Relaxed structures: Fm-3m ScS(100) on Fm-3m Mg2Sn(110)

12 cells of ScS(100) on 5 of Mg2Sn(110), with [02-1] along [1-11]; the film is strained by +2.3% and −3.5% in the plane and +0.4% along its normal. The learned potential PET-MAD placed the film on the substrate, for up to three pairs of terminations. DFT then relaxed up to 6 Å on each side of the interface, with the rest of the substrate held and the rest of the film rigid, and the same atoms of each slab alone.

The interface (100 Mg, 60 S, 60 Sc and 50 Sn atoms), relaxed in r2SCAN+rVV10:
270
Lattice="-9.5282 6.7374 0 -4.7641 -13.4749 0 0 0 50.4" pbc="T T F"
Sn -7.144 -10.105 7.696
Sn -11.908 -3.368 7.696
Sn -7.144 -3.368 7.696
Sn -2.38 -3.368 7.696
Sn -7.144 3.37 7.696
Mg -4.761 -11.649 7.981
Mg -9.525 -8.567 7.982
Mg -4.761 -8.567 7.982
Mg -9.525 -4.912 7.981
Mg -4.761 -4.912 7.981
Mg -9.525 -1.829 7.982
Mg -4.761 -1.829 7.982
Mg -9.525 1.825 7.981
Mg -4.761 1.825 7.981
Mg -9.525 4.908 7.982
Mg -7.146 -11.743 10.164
Mg -7.143 -8.471 10.162
Sn -9.53 -6.737 10.191
Sn -4.766 -6.737 10.191
Mg -11.91 -5.005 10.164
Mg -7.146 -5.005 10.164
Mg -2.381 -5.005 10.164
Mg -11.908 -1.734 10.162
Mg -7.143 -1.734 10.162
Mg -2.379 -1.734 10.162
Sn -9.53 0 10.191
Sn -4.766 0 10.191
Sn -0.001 0 10.191
Mg -7.146 1.732 10.164
Mg -7.143 5.004 10.162
Mg -4.764 -11.79 12.587
Sn -7.146 -10.106 12.587
Mg -9.528 -8.422 12.587
Mg -4.764 -8.422 12.587
Mg -9.528 -5.053 12.587
Mg -4.764 -5.053 12.587
Sn -11.91 -3.369 12.587
Sn -7.146 -3.369 12.587
Sn -2.382 -3.369 12.587
Mg -9.528 -1.684 12.587
Mg -4.764 -1.684 12.587
Mg -9.528 1.684 12.587
Mg -4.764 1.684 12.587
Sn -7.146 3.369 12.587
Mg -9.528 5.053 12.587
Mg -7.146 -8.422 14.969
Sn -9.528 -6.737 14.969
Sn -4.764 -6.737 14.969
Mg -11.91 -5.053 14.969
Mg -7.146 -5.053 14.969
Mg -2.382 -5.053 14.969
Mg -11.91 -1.684 14.969
Mg -7.146 -1.684 14.969
Mg -2.382 -1.684 14.969
Sn -9.528 0 14.969
Sn -4.764 0 14.969
Sn 0 0 14.969
Mg -7.146 1.684 14.969
Mg -2.382 1.684 14.969
Mg -7.146 5.053 14.969
Mg -4.764 -11.79 17.351
Sn -7.146 -10.106 17.351
Mg -9.528 -8.422 17.351
Mg -4.764 -8.422 17.351
Mg -9.528 -5.053 17.351
Mg -4.764 -5.053 17.351
Sn -11.91 -3.369 17.351
Sn -7.146 -3.369 17.351
Sn -2.382 -3.369 17.351
Mg -9.528 -1.684 17.351
Mg -4.764 -1.684 17.351
Mg -9.528 1.684 17.351
Mg -4.764 1.684 17.351
Sn -7.146 3.369 17.351
Mg -9.528 5.053 17.351
Mg -7.146 -8.422 19.733
Sn -9.528 -6.737 19.733
Sn -4.764 -6.737 19.733
Mg -11.91 -5.053 19.733
Mg -7.146 -5.053 19.733
Mg -2.382 -5.053 19.733
Mg -11.91 -1.684 19.733
Mg -7.146 -1.684 19.733
Mg -2.382 -1.684 19.733
Sn -9.528 0 19.733
Sn -4.764 0 19.733
Sn 0 0 19.733
Mg -7.146 1.684 19.733
Mg -2.382 1.684 19.733
Mg -7.146 5.053 19.733
Mg -4.764 -11.79 22.115
Sn -7.146 -10.106 22.115
Mg -9.528 -8.422 22.115
Mg -4.764 -8.422 22.115
Mg -9.528 -5.053 22.115
Mg -4.764 -5.053 22.115
Sn -11.91 -3.369 22.115
Sn -7.146 -3.369 22.115
Sn -2.382 -3.369 22.115
Mg -9.528 -1.684 22.115
Mg -4.764 -1.684 22.115
Mg -9.528 1.684 22.115
Mg -4.764 1.684 22.115
Sn -7.146 3.369 22.115
Mg -9.528 5.053 22.115
Mg -7.146 -8.422 24.497
Sn -9.528 -6.737 24.497
Sn -4.764 -6.737 24.497
Mg -11.91 -5.053 24.497
Mg -7.146 -5.053 24.497
Mg -2.382 -5.053 24.497
Mg -11.91 -1.684 24.497
Mg -7.146 -1.684 24.497
Mg -2.382 -1.684 24.497
Sn -9.528 0 24.497
Sn -4.764 0 24.497
Sn 0 0 24.497
Mg -7.146 1.684 24.497
Mg -2.382 1.684 24.497
Mg -7.146 5.053 24.497
Sn -7.215 -10.108 26.834
Sn -7.08 -3.365 26.832
Mg -4.872 -11.814 26.923
Mg -4.827 -8.469 26.879
Mg -9.551 -8.329 26.926
Mg -4.743 -5.144 26.925
Mg -9.469 -5.003 26.878
Sn -11.912 -3.367 26.935
Sn -2.366 -3.412 26.901
Mg -9.422 -1.66 26.923
Mg -4.734 -1.688 26.862
Mg -9.486 1.654 26.922
Mg -4.794 1.688 26.862
Sn -7.166 3.412 26.904
Mg -9.576 5.084 26.921
Mg -11.9 -8.302 29.233
Mg -2.397 -5.165 29.24
Mg -11.986 -5.132 29.197
Mg -11.842 -1.601 29.198
Sn -4.763 -0.001 29.172
Mg -7.315 -8.651 29.282
Sn -4.863 -6.954 29.341
Sn -9.435 -6.515 29.342
Mg -6.977 -4.817 29.281
Mg -7.021 -1.71 29.348
Mg -6.993 1.813 29.346
Mg -2.539 -1.827 29.353
Sn -9.38 -0.018 29.355
Sn -0.155 0.018 29.352
Mg -2.511 1.714 29.351
Sc -7.152 -6.728 31.709
S -11.915 -3.358 31.92
Sc -4.77 0.011 32.145
S -5.974 2.235 32.148
Sc -4.766 -11.33 32.16
Sc -3.691 -7.798 32.234
Sc -10.611 -5.657 32.235
S -3.566 -2.213 32.154
Sc -9.536 -2.121 32.154
S -7.152 -1.096 32.218
S -2.386 1.116 32.217
S -9.533 3.379 32.161
Sc -8.288 -10.094 32.28
S -5.946 -8.998 32.258
S -12.974 -6.747 32.318
S -8.358 -4.457 32.258
Sc -6.016 -3.361 32.279
Sc -1.073 -1.061 32.268
S -10.857 0.033 32.318
Sc -8.465 1.082 32.268
S -9.507 -7.912 32.352
S -4.796 -5.542 32.35
Sc -2.362 -4.414 32.35
Sc -7.177 4.438 32.353
Sc -11.916 -3.358 34.696
S -4.749 -11.215 34.793
S -8.344 -10.115 34.841
Sc -5.97 -8.995 34.823
S -3.587 -7.861 34.837
Sc -13.098 -6.731 34.846
S -7.152 -6.727 34.79
S -10.716 -5.592 34.837
Sc -8.333 -4.459 34.822
S -5.959 -3.339 34.841
S -9.554 -2.239 34.791
Sc -3.567 -2.215 34.807
Sc -7.187 -1.116 34.813
S -1.184 -1.112 34.846
Sc -10.733 0.015 34.846
S -4.77 0.011 34.801
S -8.356 1.134 34.845
Sc -2.352 1.137 34.812
Sc -5.973 2.237 34.806
Sc -9.533 3.379 34.81
Sc -9.542 -7.863 34.866
Sc -4.762 -5.591 34.865
S -2.389 -4.462 34.869
S -7.15 4.484 34.869
Sc -4.768 -11.219 37.444
Sc -8.341 -10.096 37.444
S -5.959 -8.973 37.444
S -9.532 -7.85 37.444
Sc -3.577 -7.85 37.444
S -13.105 -6.727 37.444
Sc -7.15 -6.727 37.444
Sc -10.723 -5.604 37.444
S -4.768 -5.604 37.444
S -8.341 -4.481 37.444
Sc -2.386 -4.481 37.444
S -11.914 -3.358 37.444
Sc -5.959 -3.358 37.444
Sc -9.532 -2.235 37.444
S -3.577 -2.235 37.444
S -7.15 -1.113 37.444
Sc -1.195 -1.113 37.444
S -10.723 0.01 37.444
Sc -4.768 0.01 37.444
Sc -8.341 1.133 37.444
S -2.386 1.133 37.444
S -5.959 2.256 37.444
S -9.532 3.379 37.444
Sc -7.15 4.502 37.444
S -4.769 -11.223 39.989
S -8.343 -10.1 39.989
S -3.578 -7.855 39.989
S -7.152 -6.732 39.989
S -10.725 -5.609 39.989
S -2.387 -4.486 39.989
S -5.961 -3.363 39.989
S -9.534 -2.24 39.989
S -1.196 -1.117 39.989
S -4.769 0.006 39.989
S -8.343 1.129 39.989
S -7.152 4.497 39.989
Sc -5.958 -8.977 40.078
Sc -9.531 -7.854 40.078
Sc -13.104 -6.731 40.078
Sc -4.767 -5.608 40.078
Sc -8.34 -4.485 40.078
Sc -11.913 -3.362 40.078
Sc -3.576 -2.239 40.078
Sc -7.149 -1.116 40.078
Sc -10.722 0.006 40.078
Sc -2.385 1.129 40.078
Sc -5.958 2.252 40.078
Sc -9.531 3.375 40.078
Sc -4.77 -11.224 42.453
Sc -8.343 -10.101 42.453
Sc -3.579 -7.855 42.453
Sc -7.152 -6.732 42.453
Sc -10.725 -5.609 42.453
Sc -2.388 -4.486 42.453
Sc -5.961 -3.363 42.453
Sc -9.534 -2.24 42.453
Sc -1.197 -1.117 42.453
Sc -4.77 0.006 42.453
Sc -8.343 1.128 42.453
Sc -7.152 4.497 42.453
S -5.96 -8.978 42.769
S -9.533 -7.855 42.769
S -13.106 -6.732 42.769
S -4.769 -5.609 42.769
S -8.342 -4.486 42.769
S -11.915 -3.363 42.769
S -3.578 -2.24 42.769
S -7.151 -1.117 42.769
S -10.724 0.006 42.769
S -2.387 1.128 42.769
S -5.96 2.251 42.769
S -9.533 3.374 42.769

The strained slab of Fm-3m ScS(100) alone (60 S and 60 Sc atoms), relaxed in r2SCAN+rVV10:
120
Lattice="-9.5282 6.7374 0 -4.7641 -13.4749 0 0 0 24" pbc="T T F"
S -5.959 -8.972 6.63
S -9.531 -7.849 6.63
S -13.105 -6.727 6.63
S -4.768 -5.604 6.63
S -8.341 -4.481 6.63
S -11.914 -3.358 6.63
S -3.576 -2.235 6.63
S -7.15 -1.112 6.63
S -10.723 0.011 6.63
S -2.385 1.134 6.63
S -5.959 2.257 6.63
S -9.532 3.38 6.63
Sc -4.768 -11.218 6.99
Sc -8.341 -10.095 6.99
Sc -3.577 -7.849 6.99
Sc -7.15 -6.727 6.99
Sc -10.723 -5.604 6.99
Sc -2.386 -4.481 6.99
Sc -5.959 -3.358 6.99
Sc -9.532 -2.235 6.99
Sc -1.195 -1.112 6.99
Sc -4.768 0.011 6.99
Sc -8.341 1.134 6.99
Sc -7.149 4.502 6.99
Sc -5.958 -8.972 9.323
Sc -9.531 -7.849 9.323
Sc -13.104 -6.726 9.323
Sc -4.767 -5.603 9.323
Sc -8.34 -4.48 9.323
Sc -11.913 -3.358 9.323
Sc -3.576 -2.235 9.323
Sc -7.149 -1.112 9.323
Sc -10.722 0.011 9.323
Sc -2.385 1.134 9.323
Sc -5.958 2.257 9.323
Sc -9.531 3.38 9.323
S -4.767 -11.218 9.455
S -8.34 -10.095 9.455
S -3.576 -7.849 9.455
S -7.149 -6.726 9.455
S -10.722 -5.603 9.455
S -2.384 -4.48 9.455
S -5.958 -3.357 9.455
S -9.531 -2.234 9.455
S -1.194 -1.112 9.455
S -4.767 0.011 9.455
S -8.34 1.134 9.455
S -7.149 4.503 9.455
Sc -4.766 -11.215 12.005
Sc -8.339 -10.093 12.005
S -5.957 -8.97 12.005
S -9.53 -7.847 12.005
Sc -3.575 -7.847 12.005
S -13.103 -6.724 12.005
Sc -7.148 -6.724 12.005
Sc -10.721 -5.601 12.005
S -4.766 -5.601 12.005
S -8.339 -4.478 12.005
Sc -2.384 -4.478 12.005
S -11.912 -3.355 12.005
Sc -5.957 -3.355 12.005
Sc -9.53 -2.232 12.005
S -3.575 -2.232 12.005
S -7.148 -1.109 12.005
Sc -1.193 -1.109 12.005
S -10.721 0.014 12.005
Sc -4.766 0.014 12.005
Sc -8.339 1.137 12.005
S -2.384 1.137 12.005
S -5.957 2.259 12.005
S -9.53 3.382 12.005
Sc -7.148 4.505 12.005
S -4.767 -11.22 14.55
S -8.34 -10.097 14.55
S -3.576 -7.851 14.55
S -7.149 -6.728 14.55
S -10.722 -5.606 14.55
S -2.385 -4.483 14.55
S -5.958 -3.36 14.55
S -9.531 -2.237 14.55
S -1.194 -1.114 14.55
S -4.767 0.009 14.55
S -8.34 1.132 14.55
S -7.149 4.501 14.55
Sc -5.956 -8.974 14.638
Sc -9.529 -7.851 14.638
Sc -13.102 -6.728 14.638
Sc -4.765 -5.605 14.638
Sc -8.338 -4.482 14.638
Sc -11.911 -3.359 14.638
Sc -3.574 -2.236 14.638
Sc -7.147 -1.113 14.638
Sc -10.72 0.01 14.638
Sc -2.383 1.133 14.638
Sc -5.956 2.255 14.638
Sc -9.529 3.378 14.638
Sc -4.768 -11.22 17.013
Sc -8.341 -10.097 17.013
Sc -3.577 -7.852 17.013
Sc -7.15 -6.729 17.013
Sc -10.723 -5.606 17.013
Sc -2.386 -4.483 17.013
Sc -5.959 -3.36 17.013
Sc -9.532 -2.237 17.013
Sc -1.195 -1.114 17.013
Sc -4.768 0.009 17.013
Sc -8.341 1.132 17.013
Sc -7.15 4.5 17.013
S -5.958 -8.975 17.33
S -9.531 -7.852 17.33
S -13.104 -6.729 17.33
S -4.767 -5.606 17.33
S -8.34 -4.483 17.33
S -11.913 -3.36 17.33
S -3.576 -2.237 17.33
S -7.149 -1.114 17.33
S -10.722 0.009 17.33
S -2.385 1.132 17.33
S -5.958 2.255 17.33
S -9.531 3.377 17.33
